Relaxed surfaces of RuIn3Al8Sb12 (P1)

Miller indices refer to the conventional cell with roughly a = 9.9 Å, b = 7.7 Å, c = 9.9 Å, alpha = 97.5°, beta = 95.8°, gamma = 82.5°. A slab's termination, or an adsorbate's site, needn't be the most stable one. Unless it was free, the lattice is the bulk crystal's, which may come from another functional.

A (10-1) slab (32 Al, 12 In, 4 Ru and 48 Sb atoms, net moment 0.8 μB), relaxed in r2SCAN+rVV10 with the first 36 atoms held:
96
Lattice="13.1849 0 0 0.2709 15.333 0 0 0 28.7151" pbc="T T F"
Sb 7.853 3.753 13.168
Sb 7.988 11.42 13.168
Sb 3.229 3.753 13.33
Sb 3.364 11.419 13.33
Sb 5.444 0.059 13.363
Sb 12.185 3.906 13.355
Sb 9.94 7.612 13.374
Sb 5.58 7.726 13.363
Sb 12.321 11.572 13.355
Sb 10.075 15.278 13.374
Sb 1.319 7.592 13.468
Sb 1.455 15.259 13.468
Al 7.661 1.272 14.189
In 5.558 5.051 14.207
Al 9.967 5.075 14.189
Al 7.796 8.939 14.189
In 5.693 12.717 14.207
Al 10.103 12.741 14.189
Al 3.28 1.286 14.324
Al 1.175 5.087 14.332
Al 3.415 8.952 14.324
Al 1.311 12.753 14.332
In 12.094 1.281 14.358
In 12.229 8.948 14.358
Sb 7.632 1.374 16.858
Sb 10.031 4.976 16.862
Sb 7.768 9.04 16.858
Sb 10.166 12.642 16.862
Sb 3.161 1.378 17.024
Sb 1.227 5.046 17.022
Sb 5.442 5.096 17.007
Sb 3.297 9.044 17.024
Sb 1.363 12.713 17.022
Sb 5.578 12.762 17.007
Sb 12.138 1.174 17.176
Sb 12.274 8.84 17.176
In 5.702 4.908 7.919
Sb 12.136 6.374 9.368
Sb 1.294 10.312 9.43
Sb 3.668 13.926 9.371
Sb 12.261 13.982 9.385
Sb 3.481 6.334 9.579
Sb 5.686 2.516 9.835
Sb 7.821 6.101 9.792
Sb 1.179 2.594 9.98
Sb 9.904 2.543 10.075
Sb 10.048 10.215 10.202
Sb 7.966 13.826 10.231
Sb 5.765 10.163 10.259
In 1.126 7.742 10.606
Ru 7.908 11.376 10.626
Al 3.332 11.592 10.638
In 1.397 15.111 10.594
Ru 7.798 3.695 10.666
Al 3.435 3.899 10.676
Al 12.203 4.055 10.665
Al 5.618 7.418 10.722
Al 10.128 7.453 10.688
Al 12.501 11.647 10.652
Al 5.578 15.187 10.684
Al 10.349 15.19 10.72
Al 5.434 2.524 17.85
Al 9.892 2.471 17.772
Al 12.166 6.262 17.778
In 7.78 6.393 17.84
Al 3.352 6.505 17.792
Al 10.028 10.143 17.779
Al 5.564 10.195 17.816
Al 12.303 13.928 17.78
Al 3.488 14.166 17.832
In 7.913 14.06 17.885
Ru 1.034 2.586 18.411
Ru 1.159 10.25 18.401
Al 1.217 0.475 19.59
Al 2.835 3.721 19.644
Al 1.275 8.156 19.608
Al 2.88 11.512 19.642
Sb 12.911 3.381 20.328
Sb 13.038 11.075 20.32
Sb 3.087 6.337 20.446
Sb 5.143 2.439 20.498
Sb 9.73 2.566 20.472
Al 7.352 3.86 20.522
Sb 12.248 6.548 20.474
Al 9.844 7.617 20.537
Sb 5.252 10.292 20.46
Sb 9.835 10.302 20.483
Sb 3.33 14.053 20.499
Sb 12.403 14.206 20.473
Al 9.941 15.194 20.528
Al 7.493 11.675 20.555
Sb 7.499 6.495 20.712
Sb 7.487 14.306 20.738
In 5.138 7.764 22.251
In 11.344 4.346 22.681
In 11.513 12.016 22.702

A (111) slab (32 Al, 12 In, 4 Ru and 48 Sb atoms, net moment 1 μB), relaxed in r2SCAN+rVV10 with the first 54 atoms held:
96
Lattice="11.6581 0 0 4.3981 12.584 0 0 0 33.8714" pbc="T T F"
Sb 7.207 1.221 11.583
Al 13.203 4.707 11.655
Sb 3.202 2.599 11.887
Al 9.033 6.144 12.135
Sb 10.718 4.113 12.398
Al 4.931 7.492 12.516
In 12.43 8.957 12.867
Sb 6.568 5.388 12.962
Sb 2.467 6.737 13.095
In 8.216 10.323 13.269
Sb 9.892 8.116 13.694
Al 4.101 11.668 13.688
Al 7.209 0.543 14.144
Sb 5.641 9.537 14.061
Al 3.085 1.812 14.461
Sb 13.283 11.082 14.526
Al 10.603 3.313 14.914
Sb 9.174 12.384 14.913
Sb 0.566 1.191 15.096
Ru 6.472 4.697 15.432
Sb 8.049 2.7 15.514
In 2.456 5.971 15.781
Sb 4.151 3.724 15.989
Al 9.955 7.441 16.274
Sb 11.475 5.261 16.507
Al 5.813 8.747 16.58
Sb 7.47 6.639 16.812
Al 13.302 10.184 17.059
Sb 3.328 8.153 17.323
Al 9.199 11.532 17.44
In 0.642 0.413 17.792
Sb 10.836 9.428 17.887
Sb 6.735 10.777 18.02
In 8.086 1.779 18.194
Al 3.971 3.124 18.613
Sb 14.16 12.157 18.619
Sb 5.511 0.994 18.986
Al 11.478 4.583 19.068
Al 7.353 5.852 19.386
Sb 1.495 2.538 19.451
Sb 9.044 3.84 19.838
Al 3.213 7.353 19.838
Sb 4.835 5.231 20.021
Sb 12.317 6.74 20.439
Ru 10.741 8.737 20.357
In 6.724 10.011 20.706
Sb 8.419 7.765 20.914
Al 14.224 11.481 21.199
Sb 4.085 9.302 21.432
Al 5.684 0.203 21.505
Sb 11.738 10.679 21.737
Al 1.514 1.64 21.984
Sb 7.596 12.193 22.248
Al 9.07 2.988 22.365
Sb 6.306 0.612 7.413
Sb 10.369 2.14 7.932
Sb 4.96 12.255 8.357
Al 4.013 1.298 8.538
Sb 5.804 3.424 8.467
In 8.554 4.231 8.612
Al 1.088 2.739 9.028
Sb 13.292 5.419 9.003
Al 11.708 7.447 9.499
Sb 9.104 6.978 9.552
In 4.409 5.687 9.743
Al 10.817 11.997 9.811
Al 15.114 10.573 9.867
Ru 2.218 0.861 9.969
Sb 5.05 8.469 9.967
Al 7.585 9.096 9.983
Sb 12.527 9.887 10.103
Sb 8.317 11.476 10.635
In 9.749 2.007 10.757
Al 5.68 3.392 11.237
Sb 0.068 0.097 11.298
Sb 10.706 0.909 22.68
Sb 6.545 2.307 22.907
In 4.912 4.661 22.857
In 12.3 5.999 23.217
Sb 2.261 3.555 23.656
Al 8.231 7.285 23.651
Sb 9.772 4.965 24.015
Al 4.032 8.459 24.005
Al 11.69 9.717 24.265
Sb 5.836 6.597 24.666
Al 7.733 11.209 24.767
Sb 5.011 10.891 24.938
Al 11.287 3.024 25.072
Sb 13.349 7.818 25.093
Ru 10.949 0.407 25.236
In 6.307 0.871 25.303
Sb 9.281 9.106 25.293
Sb 13.091 11.882 25.389
Al 1.989 1.697 25.624
Sb 3.972 0.36 26.735
Sb 11.604 1.796 27.376

A (111) slab (32 Al, 12 In, 4 Ru and 48 Sb atoms, net moment 0.4 μB), relaxed in r2SCAN+rVV10 with the first 54 atoms held:
96
Lattice="11.6581 0 0 4.3981 12.584 0 0 0 33.8714" pbc="T T F"
Sb 7.207 1.221 11.583
Al 13.203 4.707 11.655
Sb 3.202 2.599 11.887
Al 9.033 6.144 12.135
Sb 10.718 4.113 12.398
Al 4.931 7.492 12.516
In 12.43 8.957 12.867
Sb 6.568 5.388 12.962
Sb 2.467 6.737 13.095
In 8.216 10.323 13.269
Sb 9.892 8.116 13.694
Al 4.101 11.668 13.688
Al 7.209 0.543 14.144
Sb 5.641 9.537 14.061
Al 3.085 1.812 14.461
Sb 13.283 11.082 14.526
Al 10.603 3.313 14.914
Sb 9.174 12.384 14.913
Sb 0.566 1.191 15.096
Ru 6.472 4.697 15.432
Sb 8.049 2.7 15.514
In 2.456 5.971 15.781
Sb 4.151 3.724 15.989
Al 9.955 7.441 16.274
Sb 11.475 5.261 16.507
Al 5.813 8.747 16.58
Sb 7.47 6.639 16.812
Al 13.302 10.184 17.059
Sb 3.328 8.153 17.323
Al 9.199 11.532 17.44
In 0.642 0.413 17.792
Sb 10.836 9.428 17.887
Sb 6.735 10.777 18.02
In 8.086 1.779 18.194
Al 3.971 3.124 18.613
Sb 14.16 12.157 18.619
Sb 5.511 0.994 18.986
Al 11.478 4.583 19.068
Al 7.353 5.852 19.386
Sb 1.495 2.538 19.451
Sb 9.044 3.84 19.838
Al 3.213 7.353 19.838
Sb 4.835 5.231 20.021
Sb 12.317 6.74 20.439
Ru 10.741 8.737 20.357
In 6.724 10.011 20.706
Sb 8.419 7.765 20.914
Al 14.224 11.481 21.199
Sb 4.085 9.302 21.432
Al 5.684 0.203 21.505
Sb 11.738 10.679 21.737
Al 1.514 1.64 21.984
Sb 7.596 12.193 22.248
Al 9.07 2.988 22.365
Sb 6.308 0.597 7.422
Sb 10.417 2.236 7.951
Sb 5.074 12.371 7.977
Al 3.951 1.141 8.48
Sb 5.787 3.372 8.453
In 8.491 4.144 8.727
Sb 13.335 5.42 9.015
Al 1.125 2.747 9.065
Sb 9.123 6.906 9.53
Al 11.734 7.457 9.482
Al 15.196 10.739 9.578
In 4.466 5.722 9.716
Al 10.819 11.955 9.831
Ru 2.155 0.781 9.916
Al 7.556 9.032 9.921
Sb 5.004 8.512 9.964
Sb 12.592 9.887 10.076
Sb 8.295 11.429 10.625
In 9.807 1.935 10.79
Al 5.665 3.381 11.218
Sb 4.454 12.538 11.288
Sb 10.703 0.908 22.68
Sb 6.545 2.31 22.903
In 4.917 4.666 22.851
In 12.292 6.009 23.222
Sb 2.263 3.569 23.646
Al 8.225 7.281 23.651
Sb 9.771 4.957 24.027
Al 4.032 8.455 24.003
Al 11.673 9.71 24.267
Sb 5.833 6.592 24.672
Al 7.732 11.228 24.772
Sb 5.008 10.885 24.953
Al 11.282 2.993 25.064
Sb 13.347 7.825 25.098
Ru 10.925 0.383 25.227
In 6.315 0.889 25.303
Sb 9.265 9.108 25.292
Sb 13.076 11.875 25.399
Al 2.076 1.815 25.688
Sb 3.999 0.368 26.752
Sb 11.646 1.763 27.361

A (1-11) slab (32 Al, 12 In, 4 Ru and 48 Sb atoms), relaxed in r2SCAN+rVV10 with the first 54 atoms held:
96
Lattice="11.594 0 0 -4.1143 12.4547 0 0 0 34.4157" pbc="T T F"
Al 4.378 0.479 11.849
Sb 10.205 3.82 11.755
Sb 5.985 2.609 12.196
Al 7.655 11.508 12.213
Sb 1.87 1.086 12.43
In 3.603 10.182 12.703
Sb 5.257 12.446 13.017
In -0.633 8.728 13.127
Al 6.783 7.317 13.493
Sb 1.027 10.96 13.452
Sb 8.341 9.47 13.809
Al 2.762 5.956 13.92
Al -1.463 4.532 14.315
Sb 4.376 8.021 14.325
Sb 0.254 6.544 14.689
Al 6.104 3.176 14.798
Sb 7.691 5.311 14.992
In 1.811 1.829 15.136
Sb 3.627 3.944 15.425
Ru 9.35 0.375 15.566
Sb 10.757 2.466 15.92
Al 1.121 11.578 16.019
Sb 7.017 1.134 16.322
Al -3.135 10.24 16.363
Sb -1.366 12.196 16.758
Al 4.402 8.854 16.852
Al 0.199 7.429 17.217
Sb 6.008 10.984 17.199
Sb 1.893 9.462 17.434
In 7.741 6.103 17.706
Sb -2.199 8.367 18.02
In 3.504 4.649 18.131
Al -0.673 3.238 18.496
Sb 5.165 6.881 18.455
Sb 0.885 5.391 18.813
Al 6.9 1.877 18.923
Al 2.675 0.453 19.318
Sb 8.514 3.942 19.328
Sb 4.392 2.465 19.692
Al 6.128 11.552 19.802
Sb 0.235 1.232 19.995
In 1.834 10.204 20.139
Sb 3.65 12.32 20.428
Ru -2.221 8.751 20.569
Sb -0.813 10.842 20.923
Al 5.259 7.499 21.022
Sb 7.04 9.51 21.325
Al 1.003 6.161 21.367
Sb 2.772 8.117 21.761
Al 8.54 4.775 21.855
Al 4.337 3.35 22.22
Sb -1.448 6.905 22.202
Sb 6.031 5.383 22.437
In 0.285 2.024 22.709
Sb 8.408 5.205 7.261
Sb 5.673 5.977 7.928
Sb 0.989 3.034 8.273
In 11.23 0.705 8.785
Sb 8.407 1.102 8.798
Al 7.101 3.516 8.824
In 3.76 2.758 8.936
Sb 0.243 12.267 9.182
Al 6.154 8.231 9.367
Al 2.741 11.544 9.352
Al -1.305 10.242 9.634
Sb 7.67 10.527 9.65
In 9.182 5.775 9.959
Sb 3.72 9.218 9.973
Ru 5.331 4.382 10.141
Sb -0.53 7.881 10.358
Al 2.008 7.302 10.468
Al 1.053 3.231 10.976
Sb 6.716 6.352 11.134
Al 8.411 1.864 11.433
Sb 2.994 5.071 11.381
Sb 1.944 4.239 22.97
In 7.672 0.344 23.241
Sb 9.241 2.714 23.373
Al -0.709 11.564 23.552
Sb 4.984 1.364 23.867
Al 6.835 10.164 24.028
Al 2.597 9.105 24.275
Sb -3.091 12.367 24.416
Al -1.378 7.88 24.73
Sb 4.454 10.864 25.038
In 6.234 6.305 25.142
Sb 3.364 6.672 25.34
Sb 0.287 9.851 25.302
Al 2.432 1.973 25.378
Al 9.121 4.069 25.601
Ru 2.074 4.572 25.551
Sb -0.23 5.571 25.733
Sb 7.862 8.493 25.812
Al 4.966 2.967 26.063
Sb 6.98 4.329 27.092
Sb 2.848 3.173 27.67
